Relaxed structures: Pm-3n Nb3Au(110) on P6/mmm TaB2(10-11)

2 cells of Nb3Au(110) on 6 of TaB2(10-11), with [1-1-1] along [2-1-1-3]; the film is strained by +2.6% and +0.1% in the plane and −1.6% along its normal. The learned potential PET-MAD placed the film on the substrate, for up to three pairs of terminations. DFT then relaxed up to 6 Å on each side of the interface, with the rest of the substrate held and the rest of the film rigid, and the same atoms of each slab alone.

The interface (16 Au, 72 B, 48 Nb and 36 Ta atoms), relaxed in r2SCAN+rVV10:
172
Lattice="-3.082 -8.5047 0 9.2459 0 0 0 0 40.32" pbc="T T F"
B 0.002 -6.666 7.273
B 3.084 -6.666 7.273
B 6.166 -6.666 7.273
B 1.543 -2.414 7.273
B 4.625 -2.414 7.273
B 7.707 -2.414 7.273
B -1.54 -6.013 7.548
B 1.542 -6.013 7.548
B 4.624 -6.013 7.548
B 0.001 -1.761 7.548
B 3.083 -1.761 7.548
B 6.165 -1.761 7.548
Ta -1.54 -8.447 7.679
Ta 1.542 -8.447 7.679
Ta 4.624 -8.447 7.679
Ta 0.001 -4.194 7.679
Ta 3.083 -4.194 7.679
Ta 6.165 -4.194 7.679
B -1.54 -4.918 9.314
B 1.542 -4.918 9.314
B 4.624 -4.918 9.314
B 0.001 -0.666 9.314
B 3.083 -0.666 9.314
B 6.165 -0.666 9.314
Ta 0.001 -6.734 9.67
Ta 3.083 -6.734 9.67
Ta 6.165 -6.734 9.67
Ta 1.542 -2.481 9.67
Ta 4.624 -2.481 9.67
Ta 7.706 -2.481 9.67
B 0 -4.327 9.993
B 3.082 -4.327 9.993
B 6.164 -4.327 9.993
B 1.541 -0.075 9.993
B 4.623 -0.075 9.993
B 7.705 -0.075 9.993
B -1.541 -7.432 11.384
B 1.541 -7.432 11.384
B 4.623 -7.432 11.384
B 0 -3.18 11.384
B 3.082 -3.18 11.384
B 6.164 -3.18 11.384
Ta -1.541 -5.023 11.727
Ta 1.541 -5.023 11.727
Ta 4.623 -5.023 11.727
Ta 0 -0.771 11.727
Ta 3.082 -0.771 11.727
Ta 6.164 -0.771 11.727
B 0 -6.873 12.075
B 3.082 -6.873 12.075
B 6.164 -6.873 12.075
B 1.541 -2.62 12.075
B 4.623 -2.62 12.075
B 7.705 -2.62 12.075
B 0 -5.756 13.461
B 3.082 -5.756 13.461
B 6.164 -5.756 13.461
B 1.541 -1.504 13.461
B 4.623 -1.504 13.461
B 7.705 -1.504 13.461
Ta -1.548 -7.593 13.798
Ta 1.529 -7.59 13.779
Ta 4.621 -7.594 13.785
Ta 6.158 -3.351 13.805
Ta -0.011 -3.348 13.801
Ta 3.078 -3.346 13.803
B 6.158 -0.949 14.145
B -1.54 -5.193 14.169
B 1.536 -5.193 14.16
B 4.629 -5.189 14.157
B 0.001 -0.95 14.163
B 3.088 -0.946 14.159
B -0.013 -8.322 15.53
B 3.079 -8.31 15.484
B 6.167 -8.313 15.534
B 1.53 -4.064 15.546
B 4.616 -4.058 15.554
B 7.685 -4.066 15.574
Ta -0.017 -5.922 15.91
Ta 3.09 -5.912 15.858
Ta 6.172 -5.915 15.91
Ta 1.54 -1.674 15.888
Ta 4.618 -1.686 15.93
Ta 7.685 -1.665 15.868
B -1.538 -7.755 16.242
B 1.527 -7.75 16.194
B 4.642 -7.735 16.184
B 3.073 -3.493 16.24
B -0.02 -3.52 16.256
B 6.148 -3.507 16.28
B 1.562 -6.609 17.612
B 4.649 -6.583 17.638
B -0.034 -2.34 17.603
B -1.522 -6.627 17.703
B 3.061 -2.336 17.737
Ta 3.102 -8.403 17.764
Ta 0.002 -8.449 17.87
Ta 6.12 -8.448 17.884
Ta 1.544 -4.198 17.895
Ta 4.589 -4.187 17.906
B 6.12 -2.371 17.862
Ta 7.704 -4.215 17.979
B 7.676 -1.752 18.235
B 3.126 -6.028 18.286
B 1.483 -1.751 18.282
B 0.037 -6.066 18.431
B 6.203 -6.077 18.367
B 4.602 -1.791 18.515
Nb 1.765 -6.938 19.933
Nb -0.12 -2.3 19.916
Nb -1.464 -7.034 20.076
Nb 4.72 -6.455 20.095
Nb 2.728 -2.2 20.178
Nb 6.608 -0.811 20.16
Nb 0.441 -4.765 20.463
Nb 5.251 -3.261 20.56
Au 2.924 -4.748 21.623
Au 7.259 -4.721 21.62
Au 9.052 -0.182 21.579
Au 4.363 -0.479 21.759
Nb 3.628 -7.347 22.499
Nb 0.732 -2.913 22.535
Nb 6.777 -2.039 22.508
Nb 0.385 -6.412 22.551
Nb 2.029 -0.47 23.345
Nb 6.725 -6.775 23.422
Nb 5.117 -4.715 23.445
Nb 3.619 -2.601 23.377
Nb 2.046 -5.234 24.324
Nb -0.944 -4.157 24.304
Nb 8.274 -0.971 24.32
Nb 2.111 -8.358 24.384
Au -0.222 -6.83 25.235
Au 4.402 -6.832 25.23
Au 1.32 -2.58 25.23
Au 5.942 -2.578 25.235
Nb -2.523 -8.398 26.121
Nb 6.707 -5.26 26.115
Nb 3.641 -4.146 26.121
Nb 3.625 -1.008 26.115
Nb 2.087 -6.83 27.023
Nb 8.251 -2.577 27.023
Nb 0.549 -4.702 27.062
Nb 6.713 -0.449 27.062
Nb -0.996 -7.383 27.975
Nb 5.176 -6.279 27.964
Nb 5.168 -3.131 27.975
Nb 2.094 -2.027 27.964
Au 2.859 -4.709 28.843
Au 7.487 -4.705 28.843
Au 4.405 -0.452 28.843
Au 9.023 -0.456 28.843
Nb 3.588 -7.406 29.782
Nb 0.6 -6.248 29.784
Nb 0.506 -3.154 29.782
Nb 6.764 -1.996 29.784
Nb 6.713 -6.832 30.631
Nb 5.171 -4.706 30.612
Nb 3.631 -2.58 30.631
Nb 2.089 -0.454 30.612
Nb 2.047 -8.465 31.571
Nb 2.133 -5.198 31.58
Nb -1.035 -4.212 31.571
Nb 8.297 -0.945 31.58
Au 4.344 -6.857 32.443
Au -0.154 -6.815 32.444
Au 1.262 -2.605 32.443
Au 6.01 -2.562 32.444
Nb -2.422 -8.325 33.103
Nb 6.617 -5.354 33.097
Nb 3.742 -4.072 33.103
Nb 3.535 -1.102 33.097

The strained slab of Pm-3n Nb3Au(110) alone (16 Au and 48 Nb atoms), relaxed in r2SCAN+rVV10:
64
Lattice="-3.082 -8.5047 0 9.2459 0 0 0 0 26.88" pbc="T T F"
Nb 0.558 -4.691 6.875
Nb 6.721 -0.435 6.876
Nb 2.096 -6.814 7.068
Nb 8.261 -2.562 7.071
Nb -0.932 -7.436 7.644
Nb 5.128 -6.192 7.644
Nb 5.231 -3.182 7.644
Nb 2.048 -1.943 7.644
Au 7.461 -4.817 8.329
Au 2.898 -4.562 8.329
Au 4.38 -0.564 8.329
Au 9.064 -0.308 8.328
Nb 3.641 -7.331 9.311
Nb 0.555 -6.301 9.314
Nb 0.558 -3.079 9.312
Nb 6.719 -2.049 9.314
Nb 5.18 -4.69 10.179
Nb 2.098 -0.436 10.179
Nb 6.721 -6.816 10.317
Nb 3.638 -2.563 10.315
Nb 2.073 -8.417 11.146
Nb 2.124 -5.212 11.147
Nb -1.01 -4.165 11.145
Nb 8.288 -0.959 11.146
Au -0.215 -6.815 12.074
Au 4.409 -6.817 12.069
Au 1.327 -2.564 12.069
Au 5.949 -2.562 12.074
Nb -2.516 -8.383 12.96
Nb 6.714 -5.245 12.953
Nb 3.648 -4.13 12.96
Nb 3.632 -0.992 12.953
Nb 2.094 -6.814 13.862
Nb 0.556 -4.686 13.901
Nb 8.258 -2.562 13.862
Nb 6.72 -0.434 13.901
Nb -0.989 -7.367 14.813
Nb 5.183 -6.264 14.803
Nb 5.175 -3.115 14.813
Nb 2.101 -2.012 14.803
Au 2.866 -4.693 15.682
Au 7.494 -4.689 15.681
Au 4.412 -0.437 15.681
Au 9.03 -0.441 15.682
Nb 3.595 -7.391 16.621
Nb 0.607 -6.233 16.622
Nb 0.513 -3.138 16.621
Nb 6.771 -1.981 16.622
Nb 6.72 -6.817 17.47
Nb 5.178 -4.69 17.45
Nb 3.638 -2.564 17.47
Nb 2.096 -0.438 17.45
Nb 2.054 -8.449 18.409
Nb 2.14 -5.182 18.419
Nb -1.028 -4.197 18.409
Nb 8.304 -0.93 18.419
Au -0.147 -6.799 19.282
Au 4.351 -6.842 19.282
Au 1.269 -2.59 19.282
Au 6.016 -2.547 19.282
Nb -2.415 -8.309 19.942
Nb 6.624 -5.338 19.936
Nb 3.749 -4.057 19.942
Nb 3.542 -1.086 19.936

The interface (16 Au, 72 B, 48 Nb and 36 Ta atoms), relaxed in r2SCAN+rVV10:
172
Lattice="-3.082 -8.5047 0 9.2459 0 0 0 0 40.32" pbc="T T F"
B 0.002 -6.666 7.055
B 3.084 -6.666 7.055
B 6.166 -6.666 7.055
B 1.543 -2.414 7.055
B 4.625 -2.414 7.055
B 7.707 -2.414 7.055
B -1.54 -6.013 7.33
B 1.542 -6.013 7.33
B 4.624 -6.013 7.33
B 0.001 -1.761 7.33
B 3.083 -1.761 7.33
B 6.165 -1.761 7.33
Ta -1.54 -8.447 7.46
Ta 1.542 -8.447 7.46
Ta 4.624 -8.447 7.46
Ta 0.001 -4.194 7.46
Ta 3.083 -4.194 7.46
Ta 6.165 -4.194 7.46
B -1.54 -4.918 9.096
B 1.542 -4.918 9.096
B 4.624 -4.918 9.096
B 0.001 -0.666 9.096
B 3.083 -0.666 9.096
B 6.165 -0.666 9.096
Ta 0.001 -6.734 9.451
Ta 3.083 -6.734 9.451
Ta 6.165 -6.734 9.451
Ta 1.542 -2.481 9.451
Ta 4.624 -2.481 9.451
Ta 7.706 -2.481 9.451
B 0 -4.327 9.775
B 3.082 -4.327 9.775
B 6.164 -4.327 9.775
B 1.541 -0.075 9.775
B 4.623 -0.075 9.775
B 7.705 -0.075 9.775
B -1.541 -7.432 11.166
B 1.541 -7.432 11.166
B 4.623 -7.432 11.166
B 0 -3.18 11.166
B 3.082 -3.18 11.166
B 6.164 -3.18 11.166
Ta -1.541 -5.023 11.508
Ta 1.541 -5.023 11.508
Ta 4.623 -5.023 11.508
Ta 0 -0.771 11.508
Ta 3.082 -0.771 11.508
Ta 6.164 -0.771 11.508
B 0 -6.873 11.857
B 3.082 -6.873 11.857
B 6.164 -6.873 11.857
B 1.541 -2.62 11.857
B 4.623 -2.62 11.857
B 7.705 -2.62 11.857
B 0 -5.756 13.242
B 3.082 -5.756 13.242
B 6.164 -5.756 13.242
B 1.541 -1.504 13.242
B 4.623 -1.504 13.242
B 7.705 -1.504 13.242
Ta -1.546 -7.591 13.575
Ta 1.535 -7.592 13.583
Ta 4.618 -7.596 13.563
Ta 0.002 -3.34 13.571
Ta 3.074 -3.342 13.587
Ta 6.15 -3.346 13.583
B -1.543 -5.19 13.934
B 1.54 -5.186 13.941
B 4.625 -5.187 13.943
B 0.007 -0.945 13.938
B 3.083 -0.942 13.943
B 6.162 -0.943 13.933
B -0.004 -8.313 15.328
B 3.073 -8.312 15.292
B 6.171 -8.32 15.298
B 1.539 -4.054 15.344
B 7.698 -4.07 15.311
B 4.602 -4.072 15.365
Ta 0 -5.918 15.665
Ta 3.075 -5.904 15.652
Ta 6.158 -5.921 15.67
Ta 1.55 -1.666 15.698
Ta 4.614 -1.679 15.684
Ta 7.696 -1.677 15.657
B 4.627 -7.754 15.974
B -1.532 -7.736 16.01
B 1.54 -7.74 16
B 0 -3.5 16.014
B 6.135 -3.515 16.034
B 3.083 -3.498 16.065
B 1.539 -6.579 17.416
B 4.638 -6.641 17.397
B 6.145 -2.36 17.446
B -0.012 -2.339 17.445
B -1.543 -6.643 17.544
B 3.075 -2.356 17.539
Ta 3.07 -8.445 17.601
Ta 6.177 -8.446 17.616
Ta 7.666 -4.207 17.624
Ta 0.018 -8.42 17.691
Ta 1.52 -4.159 17.699
Ta 4.632 -4.237 17.82
B 3.124 -6.055 18.03
B -0.004 -6.065 18.127
B 7.689 -1.773 18.05
B 1.522 -1.731 18.134
B 6.155 -6.105 18.171
B 4.625 -1.817 18.166
Nb 4.524 -7.159 19.681
Nb 1.812 -6.227 19.804
Nb 6.368 -2.607 19.788
Nb -0.109 -1.867 19.888
Au -0.37 -4.706 19.961
Nb 2.844 -2.246 20.022
Au 4.854 -0.418 20.026
Nb -1.401 -8.195 20.36
Nb 6.382 -5.611 20.595
Nb 4.314 -4.14 20.936
Nb 1.552 -4.365 21.872
Nb 7.569 -0.428 21.874
Nb 7.789 -3.315 22.022
Nb 1.553 -7.416 22.115
Au 5.218 -1.853 22.526
Au 0.911 -1.654 22.502
Au 3.942 -6.175 22.619
Au -0.856 -6.112 22.618
Nb 6.202 -7.611 23.466
Nb 6.068 -4.416 23.569
Nb 3.021 -3.354 23.61
Nb 3.027 -0.204 23.562
Nb -0.084 -3.849 24.442
Nb 7.698 -1.676 24.413
Nb 2.994 -8.157 24.498
Nb 1.532 -5.935 24.477
Nb -1.611 -6.527 25.379
Nb 4.561 -5.424 25.368
Nb 4.553 -2.275 25.379
Nb 1.479 -1.172 25.368
Au 0.705 -8.103 26.253
Au 5.328 -8.101 26.258
Au 6.869 -3.85 26.253
Au 2.246 -3.848 26.258
Nb 3.01 -6.531 27.138
Nb -0.056 -5.417 27.144
Nb -0.072 -2.279 27.138
Nb 6.108 -1.164 27.144
Nb -1.61 -8.1 28.047
Nb 4.554 -3.848 28.047
Nb 6.098 -5.972 28.086
Nb 3.016 -1.72 28.086
Nb 1.497 -4.392 29.028
Nb 7.661 -0.14 29.028
Nb 1.456 -7.563 29.053
Nb 7.62 -3.311 29.053
Au -0.833 -5.974 29.805
Au 3.822 -5.963 29.827
Au 0.74 -1.71 29.827
Au 5.33 -1.722 29.805
Nb 6.214 -7.495 30.788
Nb 3.132 -3.243 30.788
Nb 6.08 -4.399 30.979
Nb 2.998 -0.147 30.979
Nb 3.007 -8.107 31.6
Nb 1.466 -5.972 31.588
Nb -0.075 -3.854 31.6
Nb 7.63 -1.72 31.588
Nb -1.446 -6.424 32.485
Nb 4.461 -5.519 32.534
Nb 4.718 -2.172 32.485
Nb 1.379 -1.267 32.534
Au 5.413 -8.064 33.298
Au 2.331 -3.812 33.298

The strained slab of Pm-3n Nb3Au(110) alone (16 Au and 48 Nb atoms), relaxed in r2SCAN+rVV10:
64
Lattice="-3.082 -8.5047 0 9.2459 0 0 0 0 28" pbc="T T F"
Au 0.914 -8.056 6.971
Au 7.079 -3.802 6.973
Nb -0.062 -5.531 7.721
Nb 6.1 -1.277 7.721
Nb 3.359 -6.388 7.81
Nb 0.277 -2.135 7.81
Nb -1.453 -8.102 8.639
Nb 4.711 -3.851 8.64
Nb 6.255 -5.987 8.652
Nb 3.173 -1.735 8.653
Nb 1.596 -4.401 9.286
Nb 7.76 -0.149 9.286
Nb 1.73 -7.495 9.479
Nb 7.896 -3.242 9.48
Au -0.624 -5.939 10.413
Au 5.54 -1.687 10.412
Au 3.917 -5.987 10.458
Au 0.835 -1.734 10.458
Nb 6.29 -7.53 11.168
Nb 6.231 -4.403 11.23
Nb 3.209 -3.279 11.169
Nb 3.149 -0.151 11.23
Nb 3.171 -8.1 12.207
Nb 1.637 -5.981 12.202
Nb 0.09 -3.846 12.206
Nb 7.801 -1.728 12.203
Nb -1.439 -6.517 13.12
Nb 4.733 -5.414 13.109
Nb 4.725 -2.265 13.12
Nb 1.651 -1.162 13.109
Au 0.877 -8.093 13.994
Au 5.499 -8.091 13.999
Au 2.417 -3.838 13.999
Au 7.041 -3.84 13.994
Nb 3.182 -6.521 14.879
Nb 0.116 -5.407 14.885
Nb 0.1 -2.268 14.879
Nb 6.28 -1.154 14.885
Nb -1.438 -8.09 15.788
Nb 6.27 -5.962 15.827
Nb 4.726 -3.838 15.788
Nb 3.188 -1.71 15.827
Nb 1.628 -7.553 16.794
Nb 1.668 -4.382 16.769
Nb 7.792 -3.301 16.794
Nb 7.832 -0.13 16.769
Au -0.661 -5.964 17.546
Au 5.502 -1.712 17.546
Au 3.994 -5.953 17.568
Au 0.912 -1.7 17.568
Nb 6.386 -7.485 18.529
Nb 3.304 -3.232 18.529
Nb 6.252 -4.389 18.72
Nb 3.17 -0.137 18.72
Nb 3.179 -8.097 19.341
Nb 1.638 -5.962 19.329
Nb 0.097 -3.844 19.341
Nb 7.802 -1.71 19.329
Nb -1.274 -6.414 20.226
Nb 4.89 -2.162 20.226
Nb 4.633 -5.509 20.275
Nb 1.551 -1.256 20.275
Au 5.585 -8.054 21.039
Au 2.503 -3.801 21.039

The interface (16 Au, 72 B, 48 Nb and 36 Ta atoms), relaxed in r2SCAN+rVV10:
172
Lattice="-3.082 -8.5047 0 9.2459 0 0 0 0 40.32" pbc="T T F"
B 0.002 -6.666 7.266
B 3.084 -6.666 7.266
B 6.166 -6.666 7.266
B 1.543 -2.414 7.266
B 4.625 -2.414 7.266
B 7.707 -2.414 7.266
B -1.54 -6.013 7.541
B 1.542 -6.013 7.541
B 4.624 -6.013 7.541
B 0.001 -1.761 7.541
B 3.083 -1.761 7.541
B 6.165 -1.761 7.541
Ta -1.54 -8.447 7.672
Ta 1.542 -8.447 7.672
Ta 4.624 -8.447 7.672
Ta 0.001 -4.194 7.672
Ta 3.083 -4.194 7.672
Ta 6.165 -4.194 7.672
B -1.54 -4.918 9.307
B 1.542 -4.918 9.307
B 4.624 -4.918 9.307
B 0.001 -0.666 9.307
B 3.083 -0.666 9.307
B 6.165 -0.666 9.307
Ta 0.001 -6.734 9.663
Ta 3.083 -6.734 9.663
Ta 6.165 -6.734 9.663
Ta 1.542 -2.481 9.663
Ta 4.624 -2.481 9.663
Ta 7.706 -2.481 9.663
B 0 -4.327 9.986
B 3.082 -4.327 9.986
B 6.164 -4.327 9.986
B 1.541 -0.075 9.986
B 4.623 -0.075 9.986
B 7.705 -0.075 9.986
B -1.541 -7.432 11.377
B 1.541 -7.432 11.377
B 4.623 -7.432 11.377
B 0 -3.18 11.377
B 3.082 -3.18 11.377
B 6.164 -3.18 11.377
Ta -1.541 -5.023 11.72
Ta 1.541 -5.023 11.72
Ta 4.623 -5.023 11.72
Ta 0 -0.771 11.72
Ta 3.082 -0.771 11.72
Ta 6.164 -0.771 11.72
B 0 -6.873 12.069
B 3.082 -6.873 12.069
B 6.164 -6.873 12.069
B 1.541 -2.62 12.069
B 4.623 -2.62 12.069
B 7.705 -2.62 12.069
B 0 -5.756 13.454
B 3.082 -5.756 13.454
B 6.164 -5.756 13.454
B 1.541 -1.504 13.454
B 4.623 -1.504 13.454
B 7.705 -1.504 13.454
Ta -1.548 -7.599 13.796
Ta 1.526 -7.591 13.792
Ta 4.612 -7.598 13.787
Ta -0.004 -3.349 13.797
Ta 3.077 -3.345 13.783
Ta 6.167 -3.343 13.795
B 1.532 -5.189 14.147
B 4.624 -5.192 14.147
B -0.002 -0.939 14.146
B 6.163 -0.933 14.148
B -1.536 -5.186 14.156
B 3.083 -0.934 14.153
B 3.052 -8.316 15.549
B 6.149 -8.307 15.52
B 4.632 -4.049 15.516
B -0.015 -8.313 15.56
B 1.522 -4.076 15.558
B 7.704 -4.06 15.575
Ta 3.068 -5.913 15.843
Ta -0.029 -5.909 15.893
Ta 6.158 -5.903 15.878
Ta 1.535 -1.661 15.861
Ta 7.71 -1.663 15.879
Ta 4.623 -1.647 15.868
B -1.556 -7.744 16.248
B 1.508 -7.731 16.245
B 4.587 -7.749 16.201
B 3.081 -3.507 16.201
B 6.194 -3.467 16.236
B -0.007 -3.499 16.274
B 4.572 -6.579 17.594
B 3.131 -2.355 17.578
B -1.583 -6.599 17.726
B 0.011 -2.353 17.73
Ta 6.094 -8.438 17.85
Ta 4.644 -4.15 17.835
B 6.206 -2.34 17.785
Ta -0.01 -8.448 17.947
Ta 3.069 -8.424 17.913
B 1.472 -6.636 17.856
Ta 1.55 -4.214 17.943
Ta 7.694 -4.179 17.976
B 3.027 -6.018 18.14
B 1.632 -1.809 18.185
B 6.068 -6.009 18.288
B 4.655 -1.758 18.25
B -0.059 -6.035 18.395
B 7.736 -1.758 18.414
Nb 3.34 -2.654 19.943
Nb -2.135 -7.155 20.025
Nb 4.123 -6.015 20.015
Nb 0.562 -1.796 20.057
Au 6.215 -4.295 20.609
Au 7.533 -0.258 20.582
Au 1.488 -4.491 20.867
Au 3.02 -0.113 20.967
Nb 2.247 -7.115 21.632
Nb 5.305 -1.77 21.618
Nb -0.856 -5.837 21.744
Nb -0.819 -2.841 21.833
Nb 5.367 -6.521 22.489
Nb 3.843 -4.376 22.556
Nb 0.654 -0.18 22.642
Nb 2.228 -2.303 22.704
Nb 6.824 -3.853 23.437
Nb 6.827 -0.678 23.375
Nb 0.815 -8.059 23.542
Nb 0.712 -5.04 23.587
Au -1.629 -6.533 24.403
Au 3.091 -6.513 24.377
Au 4.588 -2.244 24.4
Au -0.117 -2.314 24.468
Nb 5.34 -8.1 25.307
Nb 5.324 -4.962 25.301
Nb 2.258 -3.848 25.307
Nb 2.242 -0.71 25.301
Nb 0.704 -6.532 26.209
Nb -0.834 -4.403 26.248
Nb 6.868 -2.279 26.209
Nb 5.33 -0.151 26.248
Nb 3.793 -5.981 27.15
Nb 0.711 -1.729 27.15
Nb -2.378 -7.085 27.161
Nb 3.786 -2.832 27.161
Au 1.478 -4.406 28.04
Au 6.101 -4.408 28.035
Au 3.019 -0.155 28.035
Au 7.642 -0.153 28.04
Nb 2.267 -7.063 28.967
Nb -0.845 -5.994 28.964
Nb -0.815 -2.811 28.967
Nb 5.319 -1.742 28.964
Nb 3.787 -4.41 29.81
Nb 0.705 -0.158 29.81
Nb 5.332 -6.533 29.866
Nb 2.25 -2.281 29.866
Nb 0.707 -8.143 30.76
Nb 0.716 -4.93 30.765
Nb 6.871 -3.891 30.76
Nb 6.88 -0.678 30.765
Au -1.635 -6.599 31.725
Au 3.057 -6.474 31.734
Au 4.529 -2.347 31.725
Au -0.025 -2.222 31.734
Nb 5.337 -8.071 32.399
Nb 5.335 -4.99 32.401
Nb 2.255 -3.819 32.399
Nb 2.253 -0.738 32.401
Nb 0.704 -6.537 33.171
Nb -0.835 -4.413 33.161
Nb 6.868 -2.284 33.171
Nb 5.329 -0.161 33.161

The strained slab of Pm-3n Nb3Au(110) alone (16 Au and 48 Nb atoms), relaxed in r2SCAN+rVV10:
64
Lattice="-3.082 -8.5047 0 9.2459 0 0 0 0 26.88" pbc="T T F"
Nb -2.45 -7.206 6.932
Nb 3.828 -5.914 6.931
Nb 3.714 -2.953 6.932
Nb 0.746 -1.662 6.931
Au 1.376 -4.441 7.587
Au 6.167 -4.426 7.587
Au 3.085 -0.174 7.587
Au 7.54 -0.188 7.587
Nb 2.211 -7.077 8.446
Nb -0.832 -6.042 8.449
Nb -0.871 -2.825 8.446
Nb 5.332 -1.789 8.449
Nb 3.772 -4.433 9.338
Nb 0.691 -0.18 9.338
Nb 5.313 -6.559 9.371
Nb 2.231 -2.307 9.371
Nb 0.747 -8.107 10.294
Nb 0.633 -5.01 10.296
Nb 6.911 -3.855 10.294
Nb 6.797 -0.758 10.296
Au -1.64 -6.577 11.176
Au 3.018 -6.54 11.173
Au -0.064 -2.288 11.173
Au 4.524 -2.325 11.176
Nb 5.322 -8.128 12.076
Nb 5.306 -4.99 12.07
Nb 2.24 -3.876 12.076
Nb 2.224 -0.738 12.07
Nb 0.685 -6.559 12.979
Nb -0.852 -4.431 13.018
Nb 6.849 -2.307 12.979
Nb 5.312 -0.179 13.018
Nb -2.397 -7.113 13.93
Nb 3.775 -6.009 13.919
Nb 3.767 -2.86 13.93
Nb 0.693 -1.757 13.919
Au 1.459 -4.434 14.809
Au 6.082 -4.436 14.805
Au 3 -0.183 14.805
Au 7.623 -0.181 14.809
Nb 2.249 -7.091 15.737
Nb -0.864 -6.022 15.734
Nb -0.833 -2.839 15.737
Nb 5.3 -1.77 15.734
Nb 5.313 -6.561 16.635
Nb 3.768 -4.438 16.579
Nb 2.231 -2.309 16.635
Nb 0.686 -0.186 16.579
Nb 0.688 -8.171 17.529
Nb 0.698 -4.958 17.534
Nb 6.852 -3.919 17.529
Nb 6.862 -0.706 17.534
Au -1.654 -6.627 18.494
Au 3.038 -6.502 18.503
Au 4.51 -2.375 18.494
Au -0.044 -2.25 18.503
Nb 5.318 -8.099 19.169
Nb 5.316 -5.018 19.171
Nb 2.236 -3.847 19.169
Nb 2.234 -0.766 19.171
Nb 0.685 -6.565 19.94
Nb -0.854 -4.441 19.93
Nb 6.849 -2.312 19.94
Nb 5.31 -0.189 19.93
